Relaxed structures from a DFT study of N on O's site in amorphous In-Zn oxide (In:Zn = 1:5)

They can include metastable forms and reference structures, such as a clean host or a free molecule. Learned potentials proposed many of the starting structures, and made any amorphous part.

A periodic cell (In12NO77Zn60, charge -1), relaxed in HSE06:
150
Lattice="12.2446 0 0 0 12.2446 0 0 0 12.2446" pbc="T T T"
Zn 3.717 5.997 0.027
O 9.205 11.151 0.121
O 5.824 11.184 0.366
Zn 7.413 10.247 0.451
In 9.56 6.162 0.576
Zn 7.707 3.196 0.652
O 3.898 7.891 0.759
In 5.892 0.994 0.915
Zn 11.916 1.606 0.864
O 5.702 3.161 0.984
O 0.628 6.917 1.02
O 0.791 0.049 1.201
O 10.025 8.087 1.199
O 1.038 3.02 1.285
Zn 3.982 11.081 1.264
Zn 0.323 4.955 1.641
In 5.714 6.802 1.637
Zn 11.795 8.61 1.589
O 1.231 9.648 1.589
O 3.915 0.81 1.677
Zn 2.201 7.933 1.656
Zn 2.154 1.514 1.913
O 7.808 6.355 1.922
O 10.447 1.172 2.036
O 4.067 5.384 2.024
O 10.604 5.066 2.088
In 9.623 11.4 2.172
O 7.95 10.045 2.333
Zn 8.493 8.18 2.45
O 8.282 3.15 2.514
Zn 10.212 3.152 2.457
Zn 4.98 3.714 2.738
O 11.095 10.059 2.912
O 6.318 0.625 3.005
O 4.503 10.565 3.03
In 0.769 11.125 3.122
Zn 6.457 10.883 3.219
Zn 8.064 4.961 3.327
Zn 2.747 5.697 3.53
O 2.571 7.659 3.532
O 5.729 7.711 3.488
O 2.196 0.4 3.601
O 0.884 5.077 3.586
Zn 7.786 1.652 3.734
Zn 4.117 8.854 3.809
In 4.296 0.504 3.93
Zn 11.078 5.759 3.938
O 9.019 0.098 3.992
Zn 10.732 1.053 4.073
O 4.089 2.656 4.107
O 6.277 4.591 4.065
O 11.065 2.936 4.222
O 8.867 7.947 4.343
Zn 10.501 8.97 4.467
O 12.036 12.183 4.712
O 9.364 5.107 4.837
Zn 5.505 6.21 4.782
Zn 1.22 8.15 4.794
Zn 0.467 3.754 4.936
O 11.652 7.383 4.868
Zn 7.054 8.489 4.912
O 1.284 10.063 5.007
O 6.978 10.361 5.01
O 3.721 5.496 5.331
Zn 1.564 0.67 5.363
O 7.956 2.438 5.534
Zn 8.673 11.211 5.527
Zn 9.767 3.331 5.651
Zn 6.633 3.818 5.794
O 4.151 8.822 5.761
Zn 8.823 6.64 5.88
N 4.218 11.888 5.931
O 1.618 2.567 5.965
In 3.551 3.422 5.968
O 10.193 10.079 6.032
O 6.855 6.934 6.05
Zn 2.899 10.388 6.082
Zn 12.029 10.825 6.24
Zn 5.509 10.412 6.264
O 11.846 4.696 6.503
Zn 3.461 7.13 6.472
O 1.568 7.638 6.7
O 5.301 2.412 6.922
Zn 7.104 1.393 7.004
In 11.991 6.648 6.957
O 10.544 2.27 7.137
O 0.868 12.239 7.137
Zn 0.188 1.778 7.243
O 8.207 12.039 7.201
O 6.748 4.698 7.533
O 9.96 7.134 7.481
Zn 4.616 0.487 7.647
Zn 9.991 9.104 7.697
O 6.301 9.376 7.716
Zn 6.298 6.707 7.892
Zn 9.466 0.988 8.14
O 3.327 4.146 8.075
O 11.923 9.703 8.118
Zn 11.308 3.892 8.168
O 2.843 10.022 8.161
O 4.24 6.995 8.296
Zn 5.238 3.756 8.433
Zn 4.577 9.024 8.494
Zn 7.481 10.69 8.527
Zn 8.149 3.926 8.581
Zn 1.963 11.736 8.631
O 7.883 2.072 8.728
In 1.368 8.637 8.669
O 3.22 0.964 8.856
O 0.444 2.723 8.991
O 0.745 6.572 8.962
Zn 2.413 2.727 9.054
Zn 2.794 5.807 9.082
O 6.063 12.014 9.1
O 9.837 4.56 9.215
Zn 9.388 6.539 9.327
O 9.146 9.773 9.324
O 7.397 6.606 9.545
Zn 11.059 10.744 9.543
O 10.367 0.264 9.657
Zn 11.984 1.301 10.141
Zn 6.636 1.495 10.137
O 5.911 3.627 10.212
O 5.07 9.227 10.38
O 1.119 12.192 10.385
Zn 5.266 11.222 10.705
Zn 6.411 7.882 10.752
O 1.682 8.546 10.752
Zn 3.042 0.679 10.898
Zn 6.915 5.15 10.868
O 10.384 7.065 10.935
O 2.761 2.69 11.043
Zn 10.371 3.884 11.025
O 2.404 5.554 11.01
In 0.432 6.736 11.109
O 4.97 1.087 11.214
O 11.542 9.914 11.252
Zn 3.475 8.94 11.407
In 9.663 9.086 11.399
Zn 9.401 0.642 11.452
O 10.834 2.072 11.55
Zn 4.601 3.05 11.562
Zn 1.399 3.814 11.678
O 11.975 4.796 11.682
O 8.61 4.578 11.823
O 3.157 10.938 11.767
O 7.682 1.479 11.912
O 5.671 6.26 11.86
O 7.742 8.527 11.944
In 1.037 10.752 11.972
